Relaxed point defects in KCNS (Pbcm)

Each is one defect in a periodic cell, named by the atoms that it adds and removes. Nearby atoms may have rearranged, and its site needn't be the most stable one. Unless it was free, the lattice is the bulk crystal's, which may come from another functional.

One N vacancy (C16K16N15S16, charge -3), loosely relaxed in r2SCAN:
63
Lattice="6.6985 -6.6636 7.5155 -6.6985 -6.6636 7.5155 6.6985 -6.6636 -7.5155" pbc="T T T"
N 5.925 -6.128 -5.637
C 5.141 -5.234 -5.638
K 5.487 -8.298 -3.756
S 2.738 -9.21 -2.138
C 5.131 -11.434 -1.965
S 4.045 -5.846 -1.952
N 5.917 -10.544 -1.927
S 9.319 -9.273 -1.941
S 2.621 -2.607 -1.82
K 1.424 -11.519 0.011
K 7.92 -11.546 0.036
K 4.976 -8.285 0.111
K 1.402 -5.222 0.072
S 2.64 -14.038 1.88
S 9.309 -14.009 1.878
N 5.973 -12.742 1.878
C 5.204 -11.81 1.88
S 3.924 -10.753 1.88
S 10.746 -10.698 1.877
C 1.337 -9.356 1.881
N 7.396 -9.316 1.876
C 8.253 -8.493 1.877
S 2.19 -7.806 1.878
N -0.848 -6.051 1.881
N 6.008 -6.104 1.879
C 5.122 -5.307 1.879
C -1.631 -5.155 1.881
S 4.001 -4.132 1.88
N 0.809 -2.847 1.878
C 1.592 -1.95 1.879
K -0.783 -8.377 3.637
K 4.974 -8.284 3.645
K 5.353 -14.935 3.744
K 1.422 -11.519 3.746
K 7.918 -11.543 3.719
K 1.404 -5.226 3.687
C 8.344 -14.678 5.435
N 7.508 -13.831 5.44
N 6.027 -17.181 5.533
S -2.638 -5.988 5.494
C 5.182 -18.019 5.625
C 1.513 -14.753 5.644
N 0.703 -13.884 5.697
C -1.516 -11.356 5.652
C 5.133 -11.435 5.724
N -0.672 -10.518 5.749
N 5.918 -10.545 5.685
S 4.045 -5.846 5.707
S 4.064 -12.654 5.783
C 1.646 -8.016 5.836
N 0.807 -7.172 5.833
S 2.74 -9.211 5.893
K 1.314 -11.686 7.535
K -1.345 -8.27 7.531
K 5.484 -8.297 7.512
K 5.917 -15.036 7.639
S 2.743 -14.055 9.395
S 3.999 -10.595 9.395
N 0.713 -9.418 9.396
C 1.513 -8.537 9.395
K 1.311 -11.687 11.255
C 1.512 -14.753 13.144
N 0.702 -13.884 13.093

One N vacancy (C16K16N15S16, charge +1), loosely relaxed in r2SCAN:
63
Lattice="6.6985 -6.6636 7.5155 -6.6985 -6.6636 7.5155 6.6985 -6.6636 -7.5155" pbc="T T T"
N 6.058 -6.064 -5.638
K 5.352 -8.289 -3.753
C 5.126 -11.392 -1.857
N 5.948 -10.535 -1.866
S 2.653 -9.231 -1.789
S 4.035 -5.954 -1.789
K 5.583 -8.381 -0.056
K 1.229 -4.872 -0.054
K 1.357 -11.715 -0.04
K 8.055 -11.704 -0.003
S 2.719 -14.064 1.88
S 9.366 -14.069 1.88
N 5.901 -12.713 1.878
C -1.45 -11.858 1.878
C 5.109 -11.832 1.878
S 4.018 -10.622 1.878
N 7.519 -9.499 1.879
C 1.372 -8.635 1.893
C 8.306 -8.61 1.879
S 2.524 -7.638 1.876
N 5.841 -6.253 1.878
N -0.671 -6.099 1.878
C 5.02 -5.395 1.879
C -1.509 -5.254 1.879
S 3.901 -4.222 1.879
N 0.734 -2.724 1.879
C 1.571 -1.881 1.879
K 5.373 -15.015 3.743
K 1.356 -11.712 3.797
K 8.054 -11.704 3.761
K 5.581 -8.381 3.813
K -1.381 -8.255 3.816
K 1.228 -4.873 3.811
S 2.652 -9.231 5.549
S 4.036 -5.954 5.547
C 5.139 -18.091 5.594
N 5.952 -17.226 5.633
S 2.697 -15.931 5.646
C 1.598 -14.741 5.618
N 0.786 -13.875 5.605
S 4.011 -12.567 5.602
C 5.126 -11.392 5.614
N -0.747 -10.563 5.642
N 5.947 -10.535 5.624
S -4.001 -9.268 5.625
C 1.537 -8.054 5.573
N 0.721 -7.191 5.583
C 8.236 -14.717 5.703
N 7.419 -13.855 5.693
C -1.56 -11.428 5.68
S -2.687 -5.904 5.668
K 5.315 -14.917 7.458
K 1.31 -11.638 7.513
K -1.324 -8.35 7.531
K 5.352 -8.289 7.511
S 4.148 -17.331 9.394
S 2.661 -14.041 9.395
S 4.065 -10.753 9.394
N 0.725 -9.437 9.394
C 1.549 -8.582 9.394
K 1.311 -11.636 11.275
C 1.597 -14.742 13.169
N 0.785 -13.876 13.182

One N vacancy (C16K16N15S16, charge -1, atomic moments summing to 1 μB), loosely relaxed in r2SCAN:
63
Lattice="6.6985 -6.6636 7.5155 -6.6985 -6.6636 7.5155 6.6985 -6.6636 -7.5155" pbc="T T T"
N 5.973 -6.103 -5.637
C 5.169 -5.23 -5.636
K 5.457 -8.303 -3.76
S 2.704 -9.244 -2.051
C 5.161 -11.406 -1.913
N 5.969 -10.536 -1.901
S 4.049 -5.895 -1.912
K 8.009 -11.591 0.012
K 1.37 -11.499 0.033
K 5.172 -8.314 0.05
K 1.384 -5.173 0.063
S 2.666 -14.047 1.88
S 9.34 -14.022 1.88
N 5.989 -12.79 1.879
C 5.171 -11.924 1.879
S 4.043 -10.756 1.879
N 7.417 -9.392 1.878
C 1.16 -9.157 1.879
C 8.25 -8.545 1.879
S 2.268 -7.848 1.879
N 5.949 -6.127 1.879
N -0.795 -5.997 1.879
C 5.12 -5.278 1.879
C -1.619 -5.144 1.879
S 4.007 -4.098 1.879
N 0.778 -2.801 1.878
C 1.582 -1.926 1.879
K 8.008 -11.592 3.746
K 1.37 -11.499 3.726
K -1.047 -8.312 3.684
K 5.172 -8.315 3.709
K 1.384 -5.175 3.696
K 5.364 -14.971 3.762
C 8.297 -14.724 5.498
N 7.483 -13.86 5.514
C 5.164 -18.045 5.631
N 5.984 -17.187 5.612
S 2.661 -15.909 5.622
C 1.548 -14.729 5.647
C -1.534 -11.381 5.643
S -4.037 -9.245 5.65
S -2.637 -5.935 5.582
N 0.731 -13.867 5.661
S 4.061 -12.599 5.691
C 5.161 -11.406 5.671
N -0.715 -10.523 5.663
N 5.969 -10.536 5.66
S 4.049 -5.895 5.668
S 2.704 -9.244 5.808
C 1.599 -8.061 5.775
N 0.784 -7.197 5.76
K 1.307 -11.682 7.526
K -1.334 -8.307 7.512
K 5.457 -8.303 7.518
K 5.651 -14.976 7.589
S 4.08 -17.354 9.395
S 2.699 -14.063 9.395
S 3.966 -10.63 9.395
N 0.721 -9.408 9.394
C 1.532 -8.541 9.394
K 1.307 -11.681 11.263
C 1.548 -14.729 13.141
N 0.731 -13.867 13.128

One N vacancy (C16K16N15S16, charge -2, atomic moments summing to 0.5 μB), relaxed in r2SCAN:
63
Lattice="6.6985 -6.6636 7.5155 -6.6985 -6.6636 7.5155 6.6985 -6.6636 -7.5155" pbc="T T T"
N 5.942 -6.118 -5.637
C 5.158 -5.225 -5.637
K 5.481 -8.299 -3.758
S 2.728 -9.231 -2.11
C 5.138 -11.425 -1.952
S 4.037 -5.853 -1.974
N 5.924 -10.536 -1.915
K 1.42 -11.525 0.014
K 7.932 -11.549 0.04
K 5.062 -8.298 0.093
K 1.374 -5.204 0.062
S 2.655 -14.034 1.88
S 9.325 -14.004 1.879
N 5.968 -12.767 1.878
C 5.202 -11.837 1.879
S 3.951 -10.76 1.88
C 1.291 -9.313 1.88
N 7.391 -9.321 1.876
C 8.251 -8.501 1.878
S 2.201 -7.815 1.878
N 6.011 -6.093 1.879
N -0.847 -6.048 1.881
C 5.134 -5.29 1.879
C -1.631 -5.154 1.88
S 3.995 -4.135 1.88
N 0.813 -2.83 1.878
C 1.596 -1.937 1.879
K -0.879 -8.355 3.648
K 5.346 -14.933 3.742
K 1.42 -11.526 3.745
K 7.932 -11.548 3.715
K 5.063 -8.298 3.664
K 1.375 -5.208 3.695
C 8.324 -14.709 5.436
N 6.015 -17.194 5.549
N 7.504 -13.849 5.453
S -2.631 -5.979 5.51
C 5.175 -18.029 5.628
S 2.622 -15.929 5.577
C 1.519 -14.742 5.641
C -1.524 -11.366 5.648
N 0.71 -13.873 5.689
C 5.139 -11.426 5.711
N -0.684 -10.531 5.731
N 5.924 -10.536 5.673
S -4.076 -9.264 5.693
S 4.037 -5.854 5.728
S 4.07 -12.644 5.766
C 1.626 -8.048 5.837
N 0.804 -7.19 5.82
S 2.73 -9.232 5.867
K 1.333 -11.694 7.542
K -1.353 -8.269 7.533
K 5.479 -8.299 7.515
K 5.82 -15.015 7.628
S 4.067 -17.349 9.394
S 2.742 -14.065 9.395
S 3.998 -10.597 9.396
N 0.72 -9.405 9.395
C 1.523 -8.528 9.394
K 1.332 -11.694 11.248
C 1.518 -14.741 13.147
N 0.709 -13.872 13.1

One K vacancy (C16K15N16S16, charge -1), loosely relaxed in r2SCAN:
63
Lattice="6.6985 -6.6636 7.5155 -6.6985 -6.6636 7.5155 6.6985 -6.6636 -7.5155" pbc="T T T"
N 5.802 -6.198 -5.456
C 5.052 -5.287 -5.549
K 5.368 -8.397 -3.732
C 5.179 -11.426 -1.882
N 5.999 -10.564 -1.878
S 4.058 -5.935 -1.87
S 2.67 -9.232 -1.84
K 8.029 -11.66 -0.005
K 5.387 -8.344 -0.008
K 1.323 -4.997 -0.005
S 2.671 -14.088 1.832
C -1.542 -5.241 1.847
S 9.366 -14.099 1.872
N 6 -12.755 1.872
C 5.18 -11.894 1.872
S 4.055 -10.731 1.851
S 10.698 -10.713 1.86
N 7.443 -9.424 1.859
C 8.258 -8.561 1.867
S 2.717 -7.353 1.859
N -0.725 -6.102 1.85
N 5.97 -6.116 1.858
C 5.163 -5.245 1.86
S 4.058 -4.057 1.858
N 0.762 -2.82 1.911
C 1.58 -1.957 1.889
C 1.544 -8.483 1.995
N 0.676 -9.279 2.104
K 1.302 -11.665 3.541
K 5.369 -14.925 3.722
K 8.039 -11.64 3.749
K 5.316 -8.347 3.717
K -1.38 -8.309 3.783
K 1.338 -5.015 3.756
N 5.803 -17.125 5.444
N 7.375 -7.381 5.389
C 5.052 -18.034 5.536
S 2.667 -15.885 5.632
C 1.541 -14.717 5.63
C 8.279 -14.7 5.617
N 0.72 -13.86 5.628
N 7.462 -13.836 5.595
C -1.536 -11.409 5.642
N -0.73 -10.538 5.642
S 2.669 -9.279 5.629
C 1.559 -8.097 5.636
N 0.746 -7.231 5.647
S -2.643 -5.926 5.647
S 4 -5.944 5.641
S 4.045 -12.598 5.661
C 5.156 -11.415 5.655
N 5.974 -10.555 5.652
S -3.982 -9.299 5.65
K 5.522 -15.103 7.51
K 1.318 -11.661 7.508
K -1.312 -8.308 7.514
K 5.522 -8.216 7.508
S 2.671 -14.043 9.387
S 4.045 -10.722 9.356
N 0.719 -9.46 9.387
C 1.541 -8.603 9.387
K 1.303 -11.655 11.475
C 1.545 -14.839 13.02

One interstitial N atom (C16K16N17S16, charge +1), loosely relaxed in r2SCAN:
65
Lattice="6.6985 -6.6636 7.5155 -6.6985 -6.6636 7.5155 6.6985 -6.6636 -7.5155" pbc="T T T"
N 5.787 -6.18 -5.494
C 5.026 -5.272 -5.541
K 5.345 -8.316 -3.735
N 6.136 -10.437 -1.956
C 5.339 -11.304 -1.921
S 3.992 -5.918 -1.871
S 2.598 -9.241 -1.843
N 3.406 -11.815 -0.207
K 0.737 -11.691 0.033
K 8.154 -11.659 0.011
K 5.462 -8.12 -0.015
K 1.321 -4.998 0.017
S 4.173 -10.989 0.993
C 5.277 -12.087 1.657
S 9.375 -14.113 1.902
N 6.067 -12.916 1.924
S 10.702 -10.68 1.882
N 0.777 -9.516 1.893
N 7.31 -9.469 1.911
C 1.621 -8.681 1.881
C 8.153 -8.63 1.923
S 2.757 -7.523 1.866
N 5.977 -6.074 1.918
C 5.137 -5.234 1.913
S 4 -4.08 1.908
N 0.716 -2.831 1.915
C 1.52 -1.956 1.949
S 2.611 -14.086 1.958
N -0.718 -6.169 1.979
C -1.546 -5.319 1.99
K -1.258 -8.436 3.739
K 1.451 -5.059 3.721
K 5.362 -15.01 3.777
K 1.26 -11.709 3.775
K 8.089 -11.623 3.81
K 5.425 -8.248 3.821
N 5.811 -17.156 5.546
S 4.035 -12.524 5.531
C 5.047 -18.062 5.598
C 8.222 -14.693 5.63
N 7.422 -13.814 5.627
C -1.562 -11.435 5.64
C 5.16 -11.356 5.578
N -0.719 -10.599 5.631
N 5.988 -10.505 5.61
S 2.624 -9.234 5.605
C 1.503 -8.061 5.62
N 0.674 -7.21 5.632
S 2.703 -15.886 5.652
C 1.58 -14.719 5.651
N 0.757 -13.863 5.654
S -3.963 -9.176 5.689
S 4.02 -5.986 5.694
S -2.471 -5.822 6.018
K 5.376 -14.905 7.496
K 1.404 -11.675 7.532
K -1.259 -8.54 7.541
K 5.355 -8.433 7.575
N 0.737 -9.48 9.401
C 1.558 -8.622 9.41
S 2.591 -14.137 9.457
S 4.025 -10.815 9.524
K 1.27 -11.629 11.315
C 1.607 -14.675 13.184
N 0.768 -13.835 13.163

One interstitial N atom (C16K16N17S16, charge +3), loosely relaxed in r2SCAN:
65
Lattice="6.6985 -6.6636 7.5155 -6.6985 -6.6636 7.5155 6.6985 -6.6636 -7.5155" pbc="T T T"
N 5.834 -6.227 -5.614
C 5.099 -5.295 -5.606
K 5.221 -8.337 -3.639
S 3.881 -5.834 -1.843
N 5.959 -10.579 -1.695
S 2.675 -9.361 -1.706
C 5.173 -11.447 -1.532
K 0.679 -11.453 -0.109
K 8.281 -11.464 -0.06
K 5.396 -8.11 -0.024
K 1.263 -5.222 0.039
S 3.002 -14.109 1.082
S 3.6 -11.431 1.636
C 1.682 -1.684 1.65
C 5.133 -12.16 1.702
N 2.564 -12.669 1.751
N 6.176 -12.679 1.805
N 5.906 -5.89 1.805
S 9.407 -14.028 1.929
N 7.225 -9.441 1.904
C 1.751 -8.703 1.929
S 2.806 -7.473 1.905
N -0.715 -6.167 1.883
C -1.536 -5.307 1.927
S 3.901 -3.918 1.865
N 0.994 -9.617 1.956
C 8.099 -8.636 1.961
N 0.855 -2.408 2.045
K 5.589 -14.996 3.744
K -1.175 -8.333 3.726
K 1.3 -5.008 3.741
K 8.131 -11.591 3.779
K 5.371 -8.206 3.78
K 0.943 -11.659 3.901
S 4.113 -12.468 5.236
S 2.68 -15.774 5.336
N 5.774 -17.13 5.425
C 4.993 -18.024 5.456
C 1.516 -14.661 5.519
C 5.258 -11.333 5.457
S 2.649 -9.344 5.519
C 1.629 -8.081 5.499
N 0.864 -7.173 5.5
S 3.939 -5.922 5.533
N 0.663 -13.845 5.648
N 6.101 -10.513 5.624
C 8.274 -14.831 5.735
N 7.469 -13.961 5.674
C -1.692 -11.333 5.695
N -0.86 -10.488 5.7
C -5.214 -7.981 5.923
S -2.605 -6.004 6.127
S -4.063 -9.051 6.382
K 5.161 -14.837 7.398
K 1.459 -11.742 7.549
K -0.711 -8.425 7.473
K 5.128 -8.385 7.49
C -1.624 -11.709 9.329
S 4.123 -17.322 9.417
S 4.051 -10.792 9.503
N 0.872 -9.485 9.507
C 1.656 -8.592 9.49
S 2.58 -14.186 9.568
K 1.311 -11.65 11.293
N 0.654 -13.861 13.144

One interstitial N atom (C16K16N17S16, charge -1), loosely relaxed in r2SCAN:
65
Lattice="6.6985 -6.6636 7.5155 -6.6985 -6.6636 7.5155 6.6985 -6.6636 -7.5155" pbc="T T T"
N 5.966 -6.151 -5.588
C 5.162 -5.281 -5.616
K 5.391 -8.385 -3.674
S 2.711 -9.241 -1.881
S 4.06 -5.931 -1.862
S 2.559 -2.746 -1.797
N 6.156 -10.27 -1.654
C 5.332 -11.105 -1.385
N 4.492 -11.971 -1.032
K 1.719 -11.82 -0.196
K 1.28 -5.042 0.024
K 8.036 -11.615 0.064
K 5.386 -8.256 0.109
N -0.793 -6.131 1.714
N 0.789 -9.485 1.796
S 4.011 -4.048 1.844
S 9.359 -14.05 1.902
S 10.751 -10.754 1.878
C 1.566 -8.592 1.861
C 8.255 -8.583 1.936
N 5.958 -6.07 1.915
C 5.133 -5.217 1.884
N 0.722 -2.787 1.924
C 1.539 -1.929 1.942
S 2.658 -14.078 1.977
N 5.954 -12.732 2.02
C 5.142 -11.867 2.05
N 7.429 -9.435 1.981
S 2.624 -7.363 1.961
S 4.027 -10.687 2.092
K 5.391 -15.014 3.734
K 1.306 -11.665 3.747
K -1.242 -8.387 3.686
K 8.002 -11.672 3.803
K 5.362 -8.3 3.823
K 1.076 -4.973 3.858
S -2.841 -6.139 5.035
C 5.156 -18.083 5.62
N 6.004 -17.253 5.595
S 2.705 -15.897 5.611
C 8.272 -14.747 5.629
N 7.435 -13.905 5.625
S 4.009 -12.623 5.642
C -1.54 -11.395 5.629
N -0.734 -10.526 5.605
S 2.658 -9.254 5.636
S 3.994 -5.89 5.641
C 1.604 -14.703 5.652
N 0.8 -13.831 5.678
C 5.11 -11.43 5.661
N 5.915 -10.559 5.677
C 8.138 -8.23 5.712
C 1.556 -8.06 5.679
N 7.308 -7.383 5.712
N 0.755 -7.187 5.709
K -1.556 -7.988 7.323
K 5.404 -15.067 7.47
K 1.292 -11.614 7.515
K 5.341 -8.302 7.549
C 5.11 -11.916 9.242
S 4.024 -10.707 9.258
S 2.686 -14.081 9.39
N 0.708 -9.41 9.365
C 1.529 -8.555 9.381
K 1.292 -11.639 11.221

One interstitial N atom (C16K16N17S16, charge -3), relaxed in r2SCAN:
65
Lattice="6.6985 -6.6636 7.5155 -6.6985 -6.6636 7.5155 6.6985 -6.6636 -7.5155" pbc="T T T"
N 6.028 -6.059 -5.599
C 5.196 -5.215 -5.617
K 5.404 -8.695 -3.458
S 2.568 -2.698 -2.035
S 2.606 -9.216 -1.901
S 4.105 -5.98 -1.837
N 6.099 -10.609 -1.508
C 5.154 -11.393 -1.2
K 1.816 -11.671 -0.004
K 8.133 -11.661 -0.004
N 4.522 -11.647 0.001
K 1.402 -4.996 -0.006
K 5.113 -8.856 0.352
C 5.158 -11.933 1.19
N 6.1 -12.729 1.481
N -0.795 -6.107 1.565
N 0.699 -9.377 1.846
S 2.615 -14.109 1.907
S 10.748 -10.729 1.886
C 1.508 -8.513 1.914
C 8.292 -8.482 1.865
C 5.168 -5.235 1.913
N 0.702 -2.836 1.934
C 1.52 -1.976 1.919
N 7.462 -9.315 1.989
S 2.584 -7.302 2.011
N 5.949 -6.126 1.989
S 9.416 -14.044 2.057
S 4.183 -10.982 2.57
K 5.41 -14.636 3.456
K 7.371 -11.598 3.605
K 1.419 -11.624 3.748
K -1.392 -8.265 3.665
K 5.308 -8.391 3.848
K 0.714 -5.058 3.904
S -2.537 -5.695 4.964
S 2.712 -15.93 5.466
N -0.749 -10.531 5.53
N 0.755 -7.348 5.506
C 5.178 -18.094 5.587
N 6.001 -17.242 5.56
C 1.617 -14.735 5.555
C 8.216 -14.678 5.592
N 0.825 -13.854 5.6
N 7.402 -13.814 5.57
C -1.531 -11.422 5.596
C 1.589 -8.177 5.639
S 4.041 -5.926 5.612
S 2.729 -9.316 5.802
S 4.032 -12.644 5.881
C 5.106 -11.436 5.924
N 5.892 -10.548 5.962
K -1.598 -7.811 7.154
K 5.417 -15.111 7.41
K 1.158 -11.657 7.515
K 5.406 -8.21 7.622
C 5.113 -11.886 9.12
S 2.73 -14.001 9.227
S 4.033 -10.684 9.163
S -2.589 -10.676 9.336
N 0.844 -9.468 9.436
C 1.63 -8.582 9.482
K 1.411 -11.698 11.28
C 1.496 -14.813 13.111
N 0.689 -13.947 13.194

One interstitial N atom (C16K16N17S16, charge +2, atomic moments summing to 0.7 μB), loosely relaxed in r2SCAN:
65
Lattice="6.6985 -6.6636 7.5155 -6.6985 -6.6636 7.5155 6.6985 -6.6636 -7.5155" pbc="T T T"
N 5.827 -6.193 -5.626
C 5.088 -5.264 -5.615
K 5.266 -8.354 -3.664
S 3.931 -5.924 -1.859
N 5.985 -10.534 -1.761
S 2.655 -9.347 -1.759
C 5.192 -11.411 -1.677
K 0.788 -11.508 -0.118
K 8.21 -11.52 -0.043
K 5.393 -8.171 -0.017
K 1.312 -5.17 0.004
S 2.935 -13.981 1.041
C 5.18 -12.141 1.797
S 3.698 -11.338 1.764
S 3.956 -3.956 1.843
S 9.418 -14.044 1.922
N 6.193 -12.726 1.85
N 2.601 -12.561 1.878
N 0.88 -9.554 1.927
N 7.24 -9.434 1.897
C 1.678 -8.674 1.916
C 8.111 -8.624 1.928
S 2.78 -7.485 1.905
N -0.686 -6.141 1.88
N 5.923 -5.966 1.864
C -1.509 -5.284 1.906
C 5.097 -5.115 1.853
N 0.893 -2.367 2.047
K 5.527 -15.026 3.753
K 8.156 -11.557 3.826
K -1.292 -8.283 3.785
K 5.379 -8.212 3.796
K 1.331 -5.009 3.751
K 0.939 -11.625 3.914
S 2.684 -15.812 5.443
S 4.059 -12.547 5.382
C 5.007 -18.042 5.52
N 5.792 -17.153 5.485
C 5.189 -11.386 5.513
C 1.607 -8.086 5.545
N 0.831 -7.186 5.549
C 1.527 -14.684 5.569
N 7.462 -13.934 5.639
N 6.02 -10.543 5.617
S 2.647 -9.331 5.557
S 3.942 -5.931 5.595
C 8.262 -14.81 5.69
N 0.678 -13.858 5.661
C -1.679 -11.39 5.702
N -0.872 -10.52 5.72
S -2.594 -5.957 5.918
S -4.07 -9.134 6.097
K 5.266 -14.889 7.459
K 1.412 -11.722 7.545
K -0.864 -8.432 7.474
K 5.203 -8.373 7.486
C -4.99 -8.287 9.178
S 4.092 -17.309 9.42
S 2.585 -14.166 9.489
S 4.072 -10.773 9.456
N 0.845 -9.469 9.47
C 1.641 -8.587 9.462
K 1.335 -11.667 11.287
N 0.658 -13.852 13.126
C 1.485 -14.677 13.322

One interstitial N atom (C16K16N17S16, charge -2, atomic moments summing to 0.7 μB), loosely relaxed in r2SCAN:
65
Lattice="6.6985 -6.6636 7.5155 -6.6985 -6.6636 7.5155 6.6985 -6.6636 -7.5155" pbc="T T T"
N 6.005 -6.088 -5.571
C 5.179 -5.237 -5.586
K 5.349 -8.552 -3.593
S 2.616 -2.632 -2.03
S 2.626 -9.228 -1.904
S 4.084 -5.965 -1.836
N 5.998 -10.781 -1.505
C 4.995 -11.553 -1.169
N 4.448 -11.831 0.004
K 8.157 -11.752 0.027
K 1.402 -4.984 -0.013
K 1.678 -11.62 0.068
K 5.111 -8.734 0.283
C 5.126 -11.926 1.253
N 6.073 -12.709 1.534
N -0.769 -6.086 1.622
N 0.707 -9.391 1.834
C 8.304 -8.494 1.837
S 2.621 -14.109 1.886
S 10.744 -10.739 1.917
N 7.477 -9.34 1.88
C 1.516 -8.526 1.903
C 5.151 -5.243 1.905
C 1.516 -1.964 1.931
S 9.406 -14.064 2.024
S 2.595 -7.317 1.993
N 5.933 -6.134 1.957
N 0.697 -2.823 1.958
S 4.195 -10.881 2.485
K 5.393 -14.637 3.508
K 7.483 -11.591 3.611
K -1.319 -8.298 3.67
K 1.418 -11.645 3.765
K 5.37 -8.369 3.839
K 0.968 -5.028 3.855
S -2.457 -5.6 4.873
S 2.675 -15.943 5.524
N -0.752 -10.532 5.549
N 0.766 -7.302 5.542
C 5.175 -18.08 5.593
N 6 -17.23 5.588
C 1.557 -14.767 5.604
C 8.227 -14.696 5.604
N 0.75 -13.899 5.645
N 7.414 -13.832 5.584
C -1.539 -11.419 5.607
C 1.593 -8.146 5.634
S 4.047 -5.923 5.584
S 2.725 -9.299 5.753
S 4.02 -12.631 5.853
C 5.111 -11.435 5.885
N 5.91 -10.559 5.911
K -1.501 -7.96 7.258
K 5.405 -15.088 7.438
K 1.185 -11.665 7.519
K 5.427 -8.221 7.581
C 5.13 -11.873 9.146
S 4.034 -10.681 9.149
S 2.734 -13.993 9.307
S -2.612 -10.685 9.362
N 0.786 -9.445 9.386
C 1.595 -8.579 9.44
K 1.341 -11.64 11.269
C 1.552 -14.739 13.119
N 0.752 -13.867 13.198

One interstitial S atom (C16K16N16S17, charge -2), loosely relaxed in r2SCAN:
65
Lattice="6.6985 -6.6636 7.5155 -6.6985 -6.6636 7.5155 6.6985 -6.6636 -7.5155" pbc="T T T"
N 6.039 -6.009 -5.655
C 5.185 -5.183 -5.645
K 5.352 -8.145 -3.813
N 5.9 -10.484 -2.526
S 2.631 -9.242 -2.003
S 9.28 -9.323 -1.763
S 4.038 -5.903 -1.804
K 7.68 -11.81 0.036
K 1.393 -4.953 0.017
S 4.581 -12.041 0.086
K 1.509 -11.638 0.07
K 5.083 -8.943 0.163
N 7.459 -9.451 1.738
N -0.722 -6.021 1.707
C 5.133 -12.127 1.792
C 8.257 -8.574 1.777
S 9.341 -13.999 1.879
S 10.709 -10.733 1.884
N 0.748 -9.39 1.871
C 1.582 -8.545 1.881
S 2.7 -7.373 1.881
N 5.932 -6.114 1.933
C 5.134 -5.237 1.911
N 0.681 -2.805 1.881
C 1.513 -1.957 1.948
S 2.646 -14.132 1.982
N 5.987 -12.965 2.181
S 4.314 -10.811 2.788
K -1.247 -8.413 3.725
K 1.369 -4.99 3.696
K 1.488 -11.633 3.786
K 7.602 -11.55 3.798
K 5.448 -8.247 3.841
K 5.32 -14.903 3.87
S -2.715 -5.829 4.621
C -1.613 -4.67 4.837
N 0.747 -7.224 5.504
N 0.75 -13.863 5.584
N -0.695 -10.565 5.613
S -4.03 -9.225 5.597
C 1.582 -8.066 5.595
C 5.149 -18.04 5.701
N 5.966 -17.179 5.701
C 1.52 -14.762 5.656
C 8.238 -14.716 5.659
C -1.532 -11.407 5.655
S 2.714 -9.217 5.704
S 4.034 -5.889 5.692
N 7.434 -13.851 5.77
S 4.012 -12.628 5.927
C 5.113 -11.44 5.961
N 5.926 -10.578 6.006
K 1.256 -11.706 7.515
K 5.378 -15.004 7.567
K -1.274 -8.282 7.593
K 5.437 -8.235 7.555
S 4.039 -10.656 9.142
C 5.158 -11.825 9.182
S 2.647 -14.04 9.378
S -2.638 -10.684 9.417
N 0.815 -9.467 9.369
C 1.587 -8.566 9.382
K 1.168 -11.578 11.233
C 1.588 -14.683 13.157
N 0.778 -13.815 13.178

One interstitial S atom (C16K16N16S17, charge -1, atomic moments summing to 0.7 μB), loosely relaxed in r2SCAN:
65
Lattice="6.6985 -6.6636 7.5155 -6.6985 -6.6636 7.5155 6.6985 -6.6636 -7.5155" pbc="T T T"
N 6.019 -6.059 -5.704
C 5.174 -5.225 -5.684
K 5.352 -8.21 -3.855
N 5.939 -10.497 -2.448
S 2.655 -9.28 -2.011
S 4.024 -5.985 -1.815
K 7.959 -11.671 -0.064
K 1.314 -4.979 0.006
K 1.674 -11.626 0.086
K 5.181 -8.814 0.085
S 4.912 -12.139 0.287
N 7.454 -9.466 1.813
N 0.684 -9.389 1.841
C 8.258 -8.594 1.841
C 1.515 -8.541 1.834
S 2.64 -7.375 1.824
N -0.778 -6.041 1.769
S 9.287 -14.003 1.853
S 10.716 -10.753 1.863
N 5.949 -6.161 1.861
C 5.137 -5.296 1.871
S 4.049 -4.092 1.893
N 0.695 -2.8 1.852
C 1.536 -1.963 1.915
S 2.681 -14.147 1.966
C 4.986 -11.829 2
S 3.945 -10.592 2.643
N 5.795 -12.533 2.676
K -1.26 -8.371 3.689
K 1.37 -5.018 3.682
K 1.315 -11.675 3.798
K 5.506 -8.264 3.846
K 5.334 -14.985 3.866
K 8.065 -11.599 3.872
S -2.697 -5.845 4.844
C -1.58 -4.684 4.968
C 1.531 -14.769 5.639
N 0.72 -13.904 5.605
C -1.57 -11.467 5.632
N -0.756 -10.603 5.589
S -3.986 -9.224 5.638
C 1.523 -8.049 5.628
N 0.703 -7.191 5.556
S 4.052 -5.921 5.646
C 5.162 -18.064 5.665
N 5.972 -17.197 5.669
S 2.641 -15.952 5.68
C 8.256 -14.758 5.657
S 2.633 -9.224 5.708
N 7.453 -13.892 5.756
S 4.031 -12.585 5.815
C 5.143 -11.406 5.793
N 5.966 -10.551 5.787
K -1.336 -8.469 7.439
K 5.364 -15 7.537
K 1.28 -11.723 7.501
K 5.417 -8.277 7.504
C 5.107 -11.841 9.243
S 3.997 -10.66 9.198
S 2.656 -14.065 9.409
N 0.69 -9.409 9.356
C 1.499 -8.541 9.363
K 1.204 -11.593 11.212
C 1.625 -14.685 13.181
N 0.821 -13.812 13.192
